Relaxed structures from a DFT study of these cases:
- an inhibitor layer of hexamethyldisilazane (bound by SiMe3(NHSiMe3) → Si2C6H18N* + ½ H2) on bare Ru(0001)
- a full inhibitor layer of hexamethyldisilazane (bound by SiMe3(NHSiMe3) → Si2C6H18N* + ½ H2) on bare Ru(0001)

They can include metastable forms and reference structures, such as a clean host or a free molecule. Learned potentials proposed many of the starting structures, and made any amorphous part.

A slab (C12H36N2Ru100Si4), relaxed in r2SCAN+rVV10 with the first 50 atoms held:
154
Lattice="13.485 0 0 -6.7425 11.6784 0 0 0 25" pbc="T T F"
Ru 0 1.557 6
Ru 2.697 1.557 6
Ru 5.394 1.557 6
Ru 8.091 1.557 6
Ru 10.788 1.557 6
Ru -1.349 3.893 6
Ru 1.348 3.893 6
Ru 4.045 3.893 6
Ru 6.742 3.893 6
Ru 9.439 3.893 6
Ru -2.697 6.229 6
Ru 0 6.229 6
Ru 2.697 6.229 6
Ru 5.394 6.229 6
Ru 8.091 6.229 6
Ru -4.046 8.564 6
Ru -1.349 8.564 6
Ru 1.348 8.564 6
Ru 4.045 8.564 6
Ru 6.742 8.564 6
Ru -5.394 10.9 6
Ru -2.697 10.9 6
Ru 0 10.9 6
Ru 2.697 10.9 6
Ru 5.394 10.9 6
Ru 1.348 0.779 8.126
Ru 4.045 0.779 8.126
Ru 6.742 0.779 8.126
Ru 9.439 0.779 8.126
Ru 12.136 0.779 8.126
Ru 0 3.114 8.126
Ru 2.697 3.114 8.126
Ru 5.394 3.114 8.126
Ru 8.091 3.114 8.126
Ru 10.788 3.114 8.126
Ru -1.349 5.45 8.126
Ru 1.348 5.45 8.126
Ru 4.045 5.45 8.126
Ru 6.742 5.45 8.126
Ru 9.439 5.45 8.126
Ru -2.697 7.786 8.126
Ru 0 7.786 8.126
Ru 2.697 7.786 8.126
Ru 5.394 7.786 8.126
Ru 8.091 7.786 8.126
Ru -4.046 10.121 8.126
Ru -1.349 10.121 8.126
Ru 1.348 10.121 8.126
Ru 4.045 10.121 8.126
Ru 6.742 10.121 8.126
Ru 5.392 1.56 10.247
Ru 8.086 1.556 10.245
Ru 10.781 1.555 10.217
Ru -2.696 6.232 10.247
Ru 2.701 6.23 10.244
Ru 8.09 6.228 10.242
Ru -4.044 8.559 10.245
Ru -1.362 8.561 10.22
Ru 1.358 8.562 10.248
Ru -0.009 10.899 10.25
Ru 0.005 1.561 10.252
Ru 2.7 1.556 10.257
Ru -1.354 3.892 10.266
Ru 1.347 3.894 10.258
Ru 4.044 3.895 10.251
Ru 6.739 3.899 10.255
Ru 9.441 3.894 10.26
Ru -0.001 6.225 10.258
Ru 5.395 6.222 10.256
Ru 4.046 8.565 10.276
Ru 6.742 8.566 10.265
Ru -5.398 10.9 10.252
Ru -2.696 10.901 10.257
Ru 2.701 10.897 10.257
Ru 5.393 10.895 10.266
Ru 1.369 0.777 12.3
Ru 4.046 0.791 12.302
Ru 6.734 0.793 12.291
Ru 9.444 0.787 12.328
Ru 12.146 0.793 12.307
Ru 0.035 3.133 12.308
Ru 2.695 3.108 12.304
Ru 5.397 3.112 12.307
Ru 8.06 3.133 12.295
Ru 10.77 3.114 12.341
Ru -1.345 5.421 12.31
Ru 1.364 5.448 12.306
Ru 4.04 5.423 12.295
Ru 6.763 5.425 12.299
Ru 9.437 5.456 12.299
Ru 0.009 7.787 12.317
Ru 2.667 7.77 12.29
Ru 5.406 7.762 12.331
Ru 8.128 7.779 12.293
Ru -4.078 10.147 12.293
Ru -1.356 10.115 12.336
Ru 1.355 10.131 12.28
Ru 6.788 10.128 12.302
Ru -2.692 7.778 12.362
Ru 4.033 10.11 12.396
C 10.685 1.363 13.992
C -1.445 8.449 13.971
H 11.777 1.028 14.191
H 6.077 7.777 14.247
H -0.363 8.078 14.181
H -1.408 9.562 14.254
H 10.652 2.402 14.41
H 3.012 9.592 14.714
H 0.847 10.996 14.718
H -0.146 3.311 14.818
H 4.404 7.228 14.763
N 3.814 10.227 14.786
H 7.161 10.301 14.832
H 1.586 5.827 14.948
H -2.212 5.337 14.996
H 8.932 7.064 15.031
C 5.331 7.715 15.084
Si 9.904 0.162 15.227
H 7.555 0.967 15.317
C 8.054 0 15.441
H -4.348 8.781 15.378
Si -2.179 7.615 15.529
N -1.654 5.969 15.567
C -4.031 7.777 15.676
H 5.824 7.036 15.787
Si 5.046 9.416 15.789
C 6.618 10.409 15.783
C -0.282 3.413 15.905
H 6.467 11.479 15.935
C 1.31 6.016 15.994
H 1.294 7.101 16.129
H -1.204 2.895 16.177
H 0.553 2.894 16.382
Si -0.328 5.209 16.407
H 1.098 11.311 16.451
H 2.11 5.61 16.622
H 7.285 10.048 16.572
H -4.34 7.605 16.712
C 10.485 0.759 16.913
H -1.692 9.604 16.887
H 10.15 1.798 17.009
C -1.419 8.548 16.967
H -0.328 8.493 16.981
H 11.566 0.757 17.056
H 3.385 8.779 17.532
C 4.41 9.162 17.533
H 10.024 0.199 17.728
H -1.791 8.18 17.926
H 5.032 8.412 18.03
H 4.435 10.065 18.14
C -0.579 5.294 18.262
H -1.564 4.911 18.542
H -0.492 6.312 18.645
H 0.173 4.687 18.772
